Relaxed crystal structures

NaMoO2(PO4) (P21/c), relaxed in r2SCAN:
{"group": "P2_1/c", "cell": {"a": 6.363, "b": 11.994, "c": 13.468, "beta": 116.49}, "sites": [["Na", "4e", 0.0717, 0.2033, 0.112], ["Na", "4e", 0.3879, 0.6735, 0.8497], ["Mo", "4e", 0.1446, 0.1039, 0.8863], ["Mo", "4e", 0.3829, 0.6057, 0.1318], ["P", "4e", 0.1855, 0.1129, 0.4353], ["P", "4e", 0.3638, 0.5423, 0.6226], ["O", "4e", 0.024, 0.1682, 0.7582], ["O", "4e", 0.073, 0.5758, 0.1259], ["O", "4e", 0.098, 0.5344, 0.3577], ["O", "4e", 0.1465, 0.6185, 0.59], ["O", "4e", 0.2066, 0.2357, 0.4702], ["O", "4e", 0.2792, 0.6784, 0.0094], ["O", "4e", 0.2912, 0.0928, 0.3536], ["O", "4e", 0.2943, 0.0692, 0.0627], ["O", "4e", 0.3215, 0.0467, 0.5408], ["O", "4e", 0.472, 0.108, 0.914], ["O", "4e", 0.4635, 0.7051, 0.2334], ["O", "4e", 0.4858, 0.5264, 0.7479]]}

Na3PO4 (P-421c), relaxed in r2SCAN:
{"group": "P-42_1c", "cell": {"a": 10.798, "c": 6.702}, "sites": [["Na", "2a", 0, 0, 0], ["Na", "2b", 0, 0, 0.5], ["Na", "4d", 0, 0.5, -0.0526], ["Na", "8e", 0.2841, 0.2601, 0.0419], ["Na", "8e", 0.2569, -0.0352, 0.8112], ["P", "8e", 0.2642, 0.0148, 0.2715], ["O", "8e", 0.376, 0.1037, 0.2981], ["O", "8e", 0.2086, -0.014, 0.4775], ["O", "8e", 0.3088, -0.106, 0.1695], ["O", "8e", 0.167, 0.0811, 0.1391]]}

Na4P2O7 (P212121), relaxed in r2SCAN:
{"group": "P2_12_12_1", "cell": {"a": 5.369, "b": 9.302, "c": 13.445}, "sites": [["Na", "4a", 0.2665, -0.0092, 0.0143], ["Na", "4a", 0.2526, 0.9723, 0.2675], ["Na", "4a", 0.2549, 0.6196, 0.0961], ["Na", "4a", 0.2097, 0.6678, 0.4182], ["P", "4a", 0.2253, 0.3148, 0.3618], ["P", "4a", 0.2595, 0.3073, 0.1433], ["O", "4a", 0.3453, 0.3626, 0.2537], ["O", "4a", 0.3283, 0.4284, 0.4317], ["O", "4a", 0.9438, 0.3209, 0.351], ["O", "4a", 0.3243, 0.1648, 0.383], ["O", "4a", 0.4841, 0.3454, 0.0795], ["O", "4a", 1.032, 0.3956, 0.115], ["O", "4a", 0.2041, 0.1477, 0.1485]]}

Na3PO4 (Pmn21), relaxed in r2SCAN:
{"group": "Pmn2_1", "cell": {"a": 6.812, "b": 5.873, "c": 5.419}, "sites": [["Na", "4b", 0.2439, 0.3218, 0.986], ["Na", "2a", 0.5, 0.8538, 0.9833], ["P", "2a", 0, 0.8186, -0.0053], ["O", "4b", 0.1868, 0.6956, 0.8989], ["O", "2a", 0, 0.0692, 0.9051], ["O", "2a", 0.5, 0.188, 0.7794]]}

Na3PO4 (P213), relaxed in r2SCAN:
{"group": "P2_13", "cell": {"a": 7.358}, "sites": [["Na", "4a", 0.2833, 0.2833, 0.2833], ["Na", "4a", 0.523, 0.523, 0.523], ["Na", "4a", 0.7636, 0.7636, 0.7636], ["P", "4a", -0.0112, -0.0112, -0.0112], ["O", "4a", 0.1086, 0.1086, 0.1086], ["O", "12b", 0.7857, 0.0393, 0.0126]]}

Na3PO4 (P21/m), relaxed in r2SCAN:
{"group": "P2_1/m", "cell": {"a": 7.666, "b": 7.023, "c": 7.86, "beta": 91.77}, "sites": [["Na", "2e", 0.2215, 0.25, 0.0111], ["Na", "2e", 0.7607, 0.25, 0.4204], ["Na", "4f", 0.0584, 0.5013, 0.2842], ["Na", "4f", 0.4848, 0.5155, 0.2562], ["P", "2e", 0.2348, 0.25, 0.5564], ["P", "2e", 0.7606, 0.25, 0.0369], ["O", "2e", 0.0317, 0.25, 0.5477], ["O", "2e", 0.3021, 0.25, 0.7431], ["O", "2e", 0.6074, 0.25, 0.1611], ["O", "2e", 0.9332, 0.25, 0.1465], ["O", "4f", 0.2483, 0.5708, 0.0769], ["O", "4f", 0.2991, 0.0667, 0.4689]]}

Na3PO4 (P-43n), relaxed in r2SCAN:
{"group": "P-43n", "cell": {"a": 5.89}, "sites": [["Na", "6d", 0.25, 0, 0.5], ["P", "2a", 0, 0, 0], ["O", "8e", 0.1519, 0.1519, 0.1519]]}

Na3PO4 (R3c), relaxed in r2SCAN:
{"group": "R3c", "cell": {"a": 8.165, "c": 10.438}, "sites": [["Na", "18b", -0.0472, 0.7136, 0.25], ["P", "6a", 0, 0, 0.0109], ["O", "6a", 0, 0, 0.159], ["O", "18b", 0.1966, 0.0454, 0.9596]]}

Na2O2 (P63/mmc), relaxed in r2SCAN:
{"group": "P6_3/mmc", "cell": {"a": 3.68, "c": 8.321}, "sites": [["Na", "2a", 0, 0, 0], ["Na", "2c", "1/3", "2/3", 0.25], ["O", "4f", "1/3", "2/3", 0.6569]]}

Na3PO4 (Pnma), relaxed in r2SCAN:
{"group": "Pnma", "cell": {"a": 6.731, "b": 7.566, "c": 7.63}, "sites": [["Na", "4c", 0.169, 0.25, -0.0046], ["Na", "8d", 0.052, 0.521, 0.7392], ["P", "4c", 0.2063, 0.25, 0.4934], ["O", "4c", 0.1827, 0.25, 0.2907], ["O", "4c", 0.4996, 0.25, 0.9184], ["O", "8d", 0.1788, 0.5819, 0.0464]]}

Na3PO4 (Pnma), relaxed in r2SCAN:
{"group": "Pnma", "cell": {"a": 6.68, "b": 7.078, "c": 8.554}, "sites": [["Na", "4c", 0.1653, 0.25, 0.0304], ["Na", "8d", 0.0067, 0.5215, 0.6987], ["P", "4c", 0.2395, 0.25, 0.5149], ["O", "4c", 0.0065, 0.25, 0.5196], ["O", "4c", 0.3058, 0.25, 0.3408], ["O", "8d", 0.1819, 0.572, 0.0977]]}
